Relaxed point defects in AgGeSiP3 (Cm)

Each is one defect in a periodic cell, named by the atoms that it adds and removes. Nearby atoms may have rearranged, and its site needn't be the most stable one. Unless it was free, the lattice is the bulk crystal's, which may come from another functional.

One interstitial Ar atom (Ag9ArGe9P27Si9), loosely relaxed in r2SCAN:
55
Lattice="0 -11.2605 0 10.2995 0 5.0327 -8.8144 -5.6303 5.0559" pbc="T T T"
Ag -0.133 -11.177 0.096
P -0.676 -9.291 1.464
P -0.698 -5.578 1.49
P -0.663 -1.892 1.483
P 2.603 -9.471 2.638
P 2.662 -5.595 2.827
P -3.658 -11.331 2.9
P -3.617 -7.604 2.931
P -3.723 -3.825 2.935
P 2.727 -1.86 2.869
Si 0.477 -9.432 3.302
Si 0.458 -5.654 3.334
Si 0.503 -1.921 3.331
Si -5.805 -7.719 3.386
Ag 4.128 -10.415 4.311
P -6.598 -5.856 4.363
P 6.457 -9.49 4.53
P -6.426 -13.224 4.555
P -0.018 -11.313 4.564
P -6.38 -9.53 4.591
P 0.058 -7.555 4.588
P 6.368 -5.638 4.559
P -0.036 -3.793 4.581
P 6.357 -1.936 4.58
Ar 3.909 -7.738 4.804
Ag 3.984 -4.887 4.785
Ag -2.482 -14.938 5.018
Ag -2.463 -11.175 5.005
Ag -2.377 -7.427 5.015
Ag 3.858 -12.961 5.092
P -3.134 -13.104 6.498
P -3.077 -9.35 6.504
Ge -5.404 -5.687 6.477
P -3.074 -5.617 6.509
P 3.244 -10.886 6.574
P 3.183 -3.504 6.57
Ge 0.907 -15.013 6.735
Ge -5.421 -13.139 6.682
Ge 0.965 -11.24 6.699
Ge -5.37 -9.368 6.7
Ge 7.364 -9.448 6.693
Ge 7.322 -5.679 6.726
Ge 7.351 -1.957 6.721
Ge 1.011 -7.473 6.756
P 3.109 -6.59 7.211
P 0.224 -13.125 7.939
P 0.274 -9.381 7.944
P 0.257 -5.647 7.99
Si -1.999 -13.167 8.353
Si 4.421 -11.359 8.362
Si -1.948 -9.402 8.368
Si -1.934 -5.701 8.351
Si 4.346 -3.842 8.391
Ag 1.434 -12.989 10.036
Ag 1.474 -9.319 10.044

One interstitial Ar atom (Ag9ArGe9P27Si9, charge +2), loosely relaxed in r2SCAN:
55
Lattice="0 -11.2605 0 10.2995 0 5.0327 -8.8144 -5.6303 5.0559" pbc="T T T"
Ar -0.577 -7.945 1.271
P -0.689 -10.597 1.696
Ge -2.91 -5.597 1.708
P -0.681 -4.894 1.673
Ge 3.492 -3.757 1.722
Ge -3.077 -13.184 1.793
Ge 3.462 -7.522 1.752
P -0.741 -1.565 1.793
P 2.766 -9.471 2.921
P -3.5 -7.623 2.856
P 2.771 -5.624 2.971
P -3.681 -3.802 3.024
P 2.765 -1.901 2.973
P -3.723 -11.349 3.083
Si -5.903 -15.025 3.409
Si 0.577 -9.665 3.425
Si 6.92 -7.547 3.396
Si 0.551 -5.597 3.376
Si -5.919 -11.3 3.451
Si 0.584 -13.187 3.573
P 0.036 -7.629 4.468
P 6.431 -9.502 4.573
P -6.321 -9.361 4.636
P -6.224 -5.719 4.582
P 6.414 -5.667 4.608
P 6.387 -1.939 4.619
P -6.407 -13.166 4.7
P 0.022 -3.799 4.711
P 0.025 -11.358 4.805
Ag 3.997 -9.31 5
Ag -2.386 -7.413 4.989
Ag -2.433 -14.905 5.096
Ag 3.95 -13.02 5.082
Ag -2.441 -11.171 5.141
Ag 3.979 -5.513 5.063
P 3.375 -7.488 6.475
P -3.045 -5.63 6.508
P -3.06 -13.108 6.604
P 3.339 -11.197 6.578
P -3.046 -9.291 6.556
Ge 1.065 -7.539 6.601
P 3.327 -3.707 6.555
Ge 7.331 -9.667 6.725
Ge -5.311 -5.69 6.746
Ge 1.065 -14.972 6.804
Ge 1.08 -11.263 6.847
P 0.25 -5.685 7.792
P 0.309 -9.323 7.952
P 0.341 -13.119 8.083
Si 4.556 -7.564 8.324
Si -1.92 -9.415 8.415
Si -1.933 -5.718 8.371
Ag 1.768 -11.645 9.709
Ag 1.686 -5.668 9.659
Ag 1.542 -8.724 10.023

One interstitial Ar atom (Ag9ArGe9P27Si9, charge -2), loosely relaxed in r2SCAN:
55
Lattice="0 -11.2605 0 10.2995 0 5.0327 -8.8144 -5.6303 5.0559" pbc="T T T"
Ag -0.105 -11.183 0.061
P -0.664 -9.299 1.414
P -0.785 -5.574 1.518
P -0.645 -1.911 1.469
Ge 3.289 -7.417 1.65
Ge 3.437 -3.669 1.713
Ge -2.917 -1.993 1.718
P 2.54 -9.398 2.652
P 2.674 -1.712 2.795
P -3.745 -7.714 2.876
P 2.619 -5.509 2.947
P -3.778 -3.837 2.946
P -3.523 -11.378 2.991
Si 0.467 -13.063 3.348
Si 0.42 -9.372 3.296
Si -5.747 -11.3 3.401
Si 6.688 -7.662 3.4
Si 0.383 -5.573 3.363
Ag 3.953 -10.658 4.32
P -6.608 -5.752 4.26
P -6.483 -13.124 4.543
P 0.046 -11.206 4.61
P 6.321 -9.616 4.596
P -0.046 -7.48 4.571
P 6.269 -5.692 4.592
P -0.08 -3.685 4.61
P 6.466 -2.006 4.565
P -6.4 -9.565 4.683
Ar 3.843 -7.784 4.762
Ag 4.041 -2.079 4.772
Ag -2.549 -14.86 5.038
Ag -2.5 -7.398 4.95
Ag -2.387 -11.175 5.134
Ag 3.871 -4.944 5.109
Ge -5.409 -5.553 6.392
P -3.068 -5.597 6.52
P -3.236 -13.084 6.584
P -3.087 -9.317 6.552
Ge 1.228 -11.362 6.745
Ge 7.395 -9.507 6.692
Ge 1.062 -7.516 6.712
P 3.077 -3.207 6.661
Ge 0.811 -14.946 6.805
P 3.518 -10.299 6.756
Ge 7.234 -5.733 6.751
P 3.259 -6.631 7.332
Si 4.401 -8.439 7.826
P 0.296 -9.453 7.865
P 0.011 -13.127 7.974
P 0.271 -5.669 7.953
Si 4.28 -15.027 8.413
Si -1.887 -9.499 8.369
Si -1.908 -5.733 8.35
Ag 1.353 -12.957 10.017
Ag 1.431 -9.378 10.03

One interstitial Ar atom (Ag9ArGe9P27Si9, charge -1, atomic moments summing to 0.6 μB), loosely relaxed in r2SCAN:
55
Lattice="0 -11.2605 0 10.2995 0 5.0327 -8.8144 -5.6303 5.0559" pbc="T T T"
P -0.641 -9.292 1.412
P -0.778 -5.565 1.527
P -0.669 -1.888 1.453
Ge 3.332 -7.44 1.633
Ge 3.458 -3.725 1.714
Ge -2.938 -1.975 1.701
P 2.578 -9.474 2.558
P 2.659 -1.783 2.785
P -3.685 -7.733 2.895
P 2.636 -5.552 2.937
P -3.779 -3.831 2.92
P -3.533 -11.361 2.977
Si 0.442 -13.087 3.335
Si 0.453 -9.415 3.284
Si -5.756 -11.281 3.401
Si 6.691 -7.636 3.399
Si 0.404 -5.611 3.36
P -6.683 -5.583 4.329
Ag 3.926 -10.581 4.356
P -6.48 -13.091 4.548
P 0.053 -11.232 4.612
P 6.31 -9.586 4.582
P 0.064 -7.529 4.584
P 6.256 -5.696 4.611
P -0.085 -3.712 4.588
P 6.424 -1.986 4.56
P -6.413 -9.577 4.713
Ar 3.717 -7.77 4.843
Ag 4.004 -2.006 4.788
Ag -2.555 -14.862 5.006
Ag 10.068 -11.184 5.033
Ag -2.393 -7.481 4.953
Ag 10.18 -7.315 4.975
Ag -2.382 -11.187 5.111
Ag 3.889 -4.911 5.061
Ge -5.403 -5.679 6.398
P -3.075 -5.64 6.421
P -3.201 -13.094 6.566
P -3.075 -9.346 6.559
P 3.055 -3.229 6.62
Ge 7.416 -9.51 6.674
Ge 0.788 -14.921 6.779
Ge 1.184 -11.326 6.77
P 3.456 -10.285 6.787
Ge 1.117 -7.52 6.783
Ge 7.244 -5.747 6.757
P 3.424 -6.573 7.467
P 0.267 -9.443 7.907
Si 4.469 -8.462 7.887
P 0.204 -5.649 7.896
P 0.032 -13.108 7.99
Si -1.976 -5.726 8.318
Si 4.289 -14.933 8.378
Si -1.91 -9.498 8.394
Ag 1.428 -9.363 10.054

One interstitial Ar atom (Ag9ArGe9P27Si9, charge +1, atomic moments summing to 0.5 μB), loosely relaxed in r2SCAN:
55
Lattice="0 -11.2605 0 10.2995 0 5.0327 -8.8144 -5.6303 5.0559" pbc="T T T"
Ar -0.448 -8.001 1.305
P -0.579 -10.696 1.696
Ge -2.863 -9.595 1.673
Ge -2.947 -5.577 1.735
P -0.705 -4.926 1.693
Ge 3.489 -3.755 1.714
Ge -3.043 -13.166 1.804
Ge 3.45 -7.516 1.757
P -0.691 -1.612 1.804
P -3.572 -7.571 2.827
P 2.782 -9.481 2.931
P -3.691 -11.299 3.032
P 2.745 -5.619 2.965
P -3.706 -3.769 3.029
P 2.786 -1.896 2.969
Si -5.917 -15 3.414
Si -5.877 -11.275 3.443
Si 0.61 -9.757 3.413
Si 6.886 -7.549 3.409
Si 0.528 -5.634 3.398
Si 6.878 -3.775 3.365
Si 0.611 -13.212 3.579
P 0.032 -7.686 4.448
P 6.406 -9.493 4.573
P -6.317 -9.341 4.625
P -6.235 -5.674 4.594
P 6.398 -5.651 4.622
P 6.399 -1.919 4.626
P -6.402 -13.127 4.692
P 0.012 -3.825 4.712
P 0.044 -11.41 4.819
Ag -2.393 -7.434 4.941
Ag 3.98 -9.292 5.023
Ag -2.447 -14.883 5.108
Ag 3.961 -13.001 5.09
Ag -2.43 -11.158 5.113
Ag 3.954 -5.491 5.06
P 3.34 -7.463 6.482
P -3.028 -5.649 6.476
P -3.077 -13.076 6.605
P 3.331 -11.185 6.595
P -3.052 -9.293 6.552
Ge 1.033 -7.545 6.584
P 3.306 -3.685 6.564
Ge -5.292 -5.68 6.739
Ge 1.043 -14.98 6.81
Ge 1.07 -11.28 6.872
P 0.225 -5.694 7.789
P 0.292 -9.327 7.952
P 0.313 -13.137 8.105
Si 4.529 -7.509 8.33
Si -1.956 -5.695 8.366
Ag 1.691 -5.708 9.611
Ag 1.754 -11.671 9.727
Ag 1.541 -8.765 10.022
